Relaxed crystal structures

ScAuAl (P-62c), relaxed in r2SCAN:
{"group": "P-62c", "cell": {"a": 7.203, "c": 7.369}, "sites": [["Sc", "6h", 0.602, 0.0132, 0.25], ["Al", "6g", 0.2591, 0, 0], ["Au", "4f", "1/3", "2/3", 0.0186], ["Au", "2b", 0, 0, 0.25]]}

ScMoRe (Imma), relaxed in r2SCAN:
{"group": "Imma", "cell": {"a": 5.322, "b": 5.302, "c": 7.489}, "sites": [["Sc", "4e", 0, 0.25, 0.1269], ["Re", "4b", 0, 0, 0.5], ["Mo", "4d", 0.25, 0.25, 0.75]]}

ScVRe (Imma), relaxed in r2SCAN:
{"group": "Imma", "cell": {"a": 5.272, "b": 5.235, "c": 7.331}, "sites": [["Sc", "4e", 0, 0.25, 0.1277], ["Re", "4b", 0, 0, 0.5], ["V", "4d", 0.25, 0.25, 0.75]]}

ScVRe (Imma), no spin, relaxed in r2SCAN:
{"group": "Imma", "cell": {"a": 5.245, "b": 5.226, "c": 7.317}, "sites": [["Sc", "4e", 0, 0.25, 0.1268], ["Re", "4b", 0, 0, 0.5], ["V", "4d", 0.25, 0.25, 0.75]]}

ScVRe (Cmcm), relaxed in r2SCAN:
{"group": "Cmcm", "cell": {"a": 5.221, "b": 9.093, "c": 8.545}, "sites": [["Sc", "8f", 0, 0.3346, 0.063], ["V", "4a", 0, 0, 0], ["V", "4c", 0, 0.8322, 0.25], ["Re", "8g", 0.2552, 0.0863, 0.25]]}

ScIrGa (Pnma), relaxed in r2SCAN:
{"group": "Pnma", "cell": {"a": 6.384, "b": 4.245, "c": 7.509}, "sites": [["Sc", "4c", 0.0226, 0.25, 0.6837], ["Ga", "4c", 0.1572, 0.25, 0.0645], ["Ir", "4c", 0.2598, 0.25, 0.3869]]}

ScIrGa (P-62m), relaxed in r2SCAN:
{"group": "P-62m", "cell": {"a": 6.98, "c": 3.618}, "sites": [["Sc", "3f", 0.4026, 0, 0], ["Ir", "1a", 0, 0, 0], ["Ir", "2d", "1/3", "2/3", 0.5], ["Ga", "3g", 0.7392, 0, 0.5]]}

ScIrAl (P-62m), relaxed in r2SCAN:
{"group": "P-62m", "cell": {"a": 6.786, "c": 3.853}, "sites": [["Sc", "3f", 0.4099, 0, 0], ["Ir", "1a", 0, 0, 0], ["Ir", "2d", "1/3", "2/3", 0.5], ["Al", "3g", 0.7519, 0, 0.5]]}

ScOsSi (P-62m), relaxed in r2SCAN:
{"group": "P-62m", "cell": {"a": 6.883, "c": 3.358}, "sites": [["Sc", "3f", 0.4017, 0, 0], ["Si", "1a", 0, 0, 0], ["Si", "2d", "1/3", "2/3", 0.5], ["Os", "3g", 0.7461, 0, 0.5]]}

ScNiIr (Imma), relaxed in r2SCAN:
{"group": "Imma", "cell": {"a": 4.818, "b": 5.253, "c": 7.075}, "sites": [["Sc", "4e", 0, 0.25, 0.1214], ["Ir", "4b", 0, 0, 0.5], ["Ni", "4d", 0.25, 0.25, 0.75]]}
